Relaxed structures from a DFT study of the aqueous cleavage of the Zn-O bond of Zn(OH)(H2O)2-OZn(OH)(H2O)2 (a cluster model of an oxide of In, Ga, Zn or Sn, such as IGZO or ITO) by water; 3 further explicit waters, hydrolysis

They can include metastable forms and fragments. Learned potentials proposed many of the starting structures.

The reactants' complex (18 H, 11 O and 2 Zn atoms, singlet), relaxed in B3LYP-D4 in a continuum of water:
31
pbc="F F F"
O 3.189 -0.555 -1.424
Zn 1.304 -0.325 -1.746
O 0.696 1.604 -1.435
O 0.422 -0.662 -3.53
O 0.386 -1.22 -0.224
Zn 0.958 -0.31 1.48
O 0.41 1.537 1.076
O 0.428 -1.038 3.178
O 3.017 -0.447 1.146
O -2.259 1.331 1.436
O -2.05 0.12 -3.179
O -2.222 -0.559 -0.596
O -2.144 -0.557 3.483
H 3.726 0.125 -1.854
H 0.558 1.687 -0.408
H -0.164 1.791 -1.845
H -0.548 -0.382 -3.468
H 0.431 -1.584 -3.831
H 0.888 2.206 1.587
H 0.646 -1.978 3.243
H 0.548 -2.175 -0.2
H 3.524 0.293 1.514
H 3.191 -0.446 0.134
H -2.299 0.71 2.202
H -1.284 1.502 1.329
H -2.173 -0.052 -2.201
H -2.129 1.08 -3.288
H -1.29 -0.866 -0.452
H -2.338 0.149 0.084
H -1.161 -0.772 3.408
H -2.261 -0.207 4.378

The products' complex (18 H, 11 O and 2 Zn atoms, singlet), relaxed in B3LYP-D4 in a continuum of water:
31
pbc="F F F"
O 3.787 1.443 2.249
Zn 2.33 0.677 1.266
O 1.284 2.113 0.225
O 3.236 -0.47 -0.179
O 0.869 -0.371 2.025
Zn -0.024 -0.808 -1.573
O -0.399 1.093 -1.394
O 1.769 -1.288 -2.092
O -0.403 -1.665 0.25
O -3.548 -1.236 -0.869
O -2.609 1.078 0.127
O -1.603 -1.626 -2.607
O -1.374 0.945 2.614
H 3.459 1.994 2.974
H 0.616 1.736 -0.466
H 1.859 2.728 -0.255
H 1.872 -2.246 -2.183
H 4.019 -0.055 -0.569
H -0.436 1.552 -2.245
H 2.657 -0.812 -0.97
H -1.816 1.151 -0.472
H 0.111 -1.178 1.002
H -1.343 -1.612 0.484
H -4.441 -1.08 -1.212
H -3.265 -0.373 -0.45
H -2.413 -1.539 -2.015
H -2.219 1.027 1.032
H 1.166 -0.929 2.757
H -1.505 -2.573 -2.797
H -1.136 1.836 2.91
H -0.501 0.487 2.434
